Relaxed surfaces of Zn2V2O7 (C2/m)

Miller indices refer to the conventional cell with roughly a = 6.5 Å, b = 8.5 Å, c = 5.0 Å, beta = 104.8°. A slab's termination, or an adsorbate's site, needn't be the most stable one. Unless it was free, the lattice is the bulk crystal's, which may come from another functional.

A (110) slab with H2O added as an adsorbate (H2O15V4Zn4), relaxed in r2SCAN with the first 14 atoms held:
25
Lattice="4.98 0 0 0.8738 5.2765 0 0 0 23.9098" pbc="T T F"
O 2.266 1.799 6.014
O 4.932 4.715 6.205
Zn 0.854 3.028 6.734
V 3.32 0.81 6.901
O 4.5 1.802 7.688
O 2.27 0.179 8.157
O 1.482 3.295 8.591
V 2.45 4.446 9.383
Zn 4.984 2.096 9.728
O 3.791 3.717 10.177
O 0.666 0.262 10.309
O 3.44 1.203 11.101
O 1.189 3.025 11.233
Zn 4.976 4.647 11.682
V 2.524 2.289 12.035
O 3.459 3.415 12.882
O 1.844 1.259 13.268
O 5.43 4.898 13.615
V 0.725 0.604 14.435
Zn 4.125 3.72 14.755
O 4.902 1.882 15.181
O 2.524 4.867 15.447
H 1.003 4.365 16.461
O 5.009 4.335 16.563
H 4.73 5.24 16.75

A (110) slab with H2O added as an adsorbate (H2O15V4Zn4), relaxed in r2SCAN with the first 14 atoms held:
25
Lattice="4.98 0 0 0.8738 5.2765 0 0 0 23.9098" pbc="T T F"
O 2.266 1.799 6.014
O 4.932 4.715 6.205
Zn 0.854 3.028 6.734
V 3.32 0.81 6.901
O 4.5 1.802 7.688
O 2.27 0.179 8.157
O 1.482 3.295 8.591
V 2.45 4.446 9.383
Zn 4.984 2.096 9.728
O 3.791 3.717 10.177
O 0.666 0.262 10.309
O 3.44 1.203 11.101
O 1.189 3.025 11.233
Zn 4.976 4.647 11.682
V 2.509 2.27 12.027
O 3.452 3.393 12.874
O 1.772 1.168 13.133
O 5.379 4.896 13.817
V 0.762 0.644 14.465
Zn 3.969 3.635 14.77
O 5.178 2.064 15.189
O 2.734 5.114 15.44
H 1.814 2.661 15.998
H 2.919 1.609 16.115
O 2.775 2.566 16.129

A (110) slab with NH3 added as an adsorbate (H3NO14V4Zn4), relaxed in r2SCAN with the first 14 atoms held:
26
Lattice="4.98 0 0 0.8738 5.2765 0 0 0 23.9098" pbc="T T F"
O 2.266 1.799 6.014
O 4.932 4.715 6.205
Zn 0.854 3.028 6.734
V 3.32 0.81 6.901
O 4.5 1.802 7.688
O 2.27 0.179 8.157
O 1.482 3.295 8.591
V 2.45 4.446 9.383
Zn 4.984 2.096 9.728
O 3.791 3.717 10.177
O 0.666 0.262 10.309
O 3.44 1.203 11.101
O 1.189 3.025 11.233
Zn 4.976 4.647 11.682
V 2.525 2.291 12.037
O 3.465 3.418 12.887
O 1.852 1.282 13.286
O 5.444 4.885 13.601
V 0.725 0.596 14.437
Zn 4.152 3.736 14.733
O 4.873 1.829 15.22
O 2.5 4.869 15.456
H 0.963 4.244 16.564
N 4.924 4.21 16.61
H 4.569 5.109 16.911
H 4.634 3.488 17.256

A (110) slab with NH3 added as an adsorbate (H3NO14V4Zn4), relaxed in r2SCAN with the first 14 atoms held:
26
Lattice="4.98 0 0 0.8738 5.2765 0 0 0 23.9098" pbc="T T F"
O 2.266 1.799 6.014
O 4.932 4.715 6.205
Zn 0.854 3.028 6.734
V 3.32 0.81 6.901
O 4.5 1.802 7.688
O 2.27 0.179 8.157
O 1.482 3.295 8.591
V 2.45 4.446 9.383
Zn 4.984 2.096 9.728
O 3.791 3.717 10.177
O 0.666 0.262 10.309
O 3.44 1.203 11.101
O 1.189 3.025 11.233
Zn 4.976 4.647 11.682
V 2.503 2.261 12.028
O 3.434 3.391 12.879
O 1.777 1.136 13.118
O 5.351 4.896 13.835
V 0.751 0.654 14.456
Zn 3.938 3.649 14.764
O 5.191 2.08 15.153
O 2.694 5.169 15.489
H 1.829 2.721 16.068
H 3.055 1.682 16.349
N 2.829 2.667 16.262
H 3.007 3.133 17.142
